Relaxed surfaces of LuInRh2 (Fm-3m)

Miller indices refer to the conventional cell with roughly a = 6.5 Å. A slab's termination, or an adsorbate's site, needn't be the most stable one. Unless it was free, the lattice is the bulk crystal's, which may come from another functional.

A (110) slab (7 In, 7 Lu and 14 Rh atoms), relaxed in r2SCAN:
28
Lattice="4.6089 0 0 0 6.518 0 0 0 29.0668" pbc="T T F"
In 0 3.259 7.45
Lu 0 0 7.572
Rh 2.304 1.722 7.787
Rh 2.304 4.796 7.787
In 2.304 0 9.908
Rh 0 1.606 9.887
Rh 0 4.912 9.887
Lu 2.304 3.259 9.955
Lu 0 0 12.208
Rh 2.304 1.62 12.245
In 0 3.259 12.217
Rh 2.304 4.898 12.245
In 2.304 0 14.533
Rh 0 1.626 14.533
Lu 2.304 3.259 14.533
Rh 0 4.892 14.533
Rh 2.304 1.62 16.822
In 0 3.259 16.849
Rh 2.304 4.898 16.822
Lu 0 0 16.859
Lu 2.304 3.259 19.112
In 2.304 0 19.159
Rh 0 1.606 19.18
Rh 0 4.912 19.18
Rh 2.304 1.722 21.28
Rh 2.304 4.796 21.28
Lu 0 0 21.495
In 0 3.259 21.616

A (331) slab (14 In, 14 Lu and 28 Rh atoms), relaxed in r2SCAN:
56
Lattice="9.2179 0 0 2.3045 10.0449 0 0 0 25.7073" pbc="T T F"
Lu 2.301 9.879 7.79
In 2.3 6.747 8.193
In 6.91 6.92 8.292
Rh 4.501 8.323 8.271
Rh 9.317 8.323 8.272
Rh 4.599 5.367 8.913
Rh 9.217 5.367 8.894
Lu 2.292 3.679 9.039
Lu 6.92 3.698 9.038
Rh 9.215 2.038 9.541
In 2.38 0.527 9.745
In 6.833 0.532 9.742
Rh 4.606 2.127 9.66
Rh 6.912 9.016 10.191
Rh 2.301 9.005 10.288
Lu 4.595 7.389 10.688
Lu 9.229 7.386 10.687
Rh 6.916 5.741 10.949
Rh 2.298 5.75 10.987
In 4.614 4.218 11.38
In 9.212 4.206 11.357
Rh 2.293 2.647 11.662
Rh 6.923 2.635 11.671
Lu 4.611 1.057 12.112
Lu 9.214 1.064 12.105
Rh 4.592 9.557 12.45
Rh 9.233 9.552 12.446
In 6.913 7.947 12.792
In 2.304 7.914 12.915
Rh 4.626 6.303 13.258
Rh 9.203 6.308 13.261
Lu 2.302 4.758 13.595
Lu 6.917 4.752 13.602
Rh 4.62 3.168 14.046
Rh 9.209 3.181 14.036
In 2.299 1.597 14.328
In 6.92 1.609 14.351
Rh 4.615 0.066 14.72
Rh 9.215 0.075 14.758
Lu 4.623 8.471 15.019
Lu 9.207 8.475 15.02
Rh 6.916 6.856 15.419
Rh 2.305 6.844 15.516
Rh 2.308 3.689 16.047
In 4.533 5.289 15.962
In 9.298 5.284 15.965
Rh 6.917 3.777 16.167
Lu 4.622 2.137 16.668
Lu 9.211 2.117 16.67
Rh 2.315 0.448 16.794
Rh 6.915 0.448 16.814
Rh 4.716 7.538 17.436
Rh 9.119 7.538 17.435
In 2.308 8.941 17.416
In 6.918 9.113 17.514
Lu 6.917 5.981 17.918

A (111) slab (8 In, 8 Lu and 16 Rh atoms), relaxed in r2SCAN with the first 14 atoms held:
32
Lattice="4.6089 0 0 0 7.9829 0 0 0 30.2927" pbc="T T F"
In 2.304 1.33 12.324
In 0 5.322 12.324
Rh 0 0 13.265
Rh 2.304 3.991 13.265
Lu 0 2.661 14.206
Lu 2.304 6.652 14.206
Rh 2.304 1.33 15.146
Rh 0 5.322 15.146
In 0 0 16.087
In 2.304 3.991 16.087
Rh 0 2.661 17.028
Rh 2.304 6.652 17.028
Lu 2.304 1.33 17.969
Lu 0 5.322 17.969
Rh 0 0.015 8.009
In 0 2.644 8.547
In 2.304 6.653 8.475
Rh 2.304 1.323 9.543
Rh 0 5.33 9.544
Lu 2.304 3.978 10.364
Lu 0 0.007 10.517
Rh 0 2.686 11.421
Rh 2.304 6.62 11.442
Rh 0 0.021 18.932
Rh 2.304 3.967 18.961
In 2.304 6.653 19.777
In 0 2.656 19.91
Rh 2.304 1.32 20.73
Rh 0 5.316 20.764
Lu 2.304 3.994 21.728
Lu 0 7.974 21.76
Rh 2.304 6.601 22.378

A (210) slab (16 In, 16 Lu and 32 Rh atoms), relaxed in r2SCAN:
64
Lattice="6.518 0 0 0 14.5747 0 0 0 26.8998" pbc="T T F"
Lu 0 4.089 7.736
In 3.259 4.13 7.677
Rh 1.697 2.156 8.57
Rh 4.821 2.156 8.57
Rh 1.61 9.43 8.606
Rh 4.908 9.43 8.606
In 3.259 14.493 8.865
In 0 7.318 8.96
Lu 3.259 7.361 8.964
Lu 0 14.512 9.019
Rh 1.611 5.144 9.708
Rh 4.907 5.144 9.708
Rh 1.716 12.499 9.895
Rh 4.802 12.499 9.895
Lu 0 10.302 10.505
In 3.259 10.283 10.517
In 0 2.915 10.607
Lu 3.259 2.919 10.633
Rh 1.607 0.716 11.247
Rh 4.911 0.716 11.247
Rh 1.641 8.016 11.213
Rh 4.877 8.016 11.213
In 3.259 5.842 11.942
Lu 0 5.851 11.942
In 0 13.114 11.98
Lu 3.259 13.152 12.006
Rh 1.638 10.915 12.73
Rh 4.88 10.915 12.73
Rh 1.624 3.664 12.778
Rh 4.894 3.664 12.778
In 0 8.746 13.415
Lu 3.259 8.746 13.429
Lu 0 1.456 13.47
In 3.259 1.456 13.485
Rh 1.635 6.539 14.122
Rh 4.883 6.539 14.122
Rh 1.621 13.862 14.169
Rh 4.897 13.862 14.169
Lu 0 11.625 14.894
In 3.259 11.663 14.92
In 0 4.36 14.958
Lu 3.259 4.351 14.958
Rh 1.618 2.186 15.687
Rh 4.9 2.186 15.687
Rh 1.652 9.486 15.653
Rh 4.866 9.486 15.653
Lu 0 7.283 16.267
In 3.259 7.288 16.293
In 0 14.494 16.383
Lu 3.259 14.475 16.395
Rh 1.543 12.278 17.005
Rh 4.975 12.278 17.005
Rh 1.648 5.058 17.192
Rh 4.87 5.058 17.192
Lu 0 2.841 17.936
In 3.259 2.884 17.94
Lu 3.259 10.265 17.88
In 0 10.284 18.035
Rh 1.649 0.772 18.294
Rh 4.869 0.772 18.294
Rh 1.562 8.046 18.33
Rh 4.956 8.046 18.33
In 0 6.072 19.223
Lu 3.259 6.113 19.164
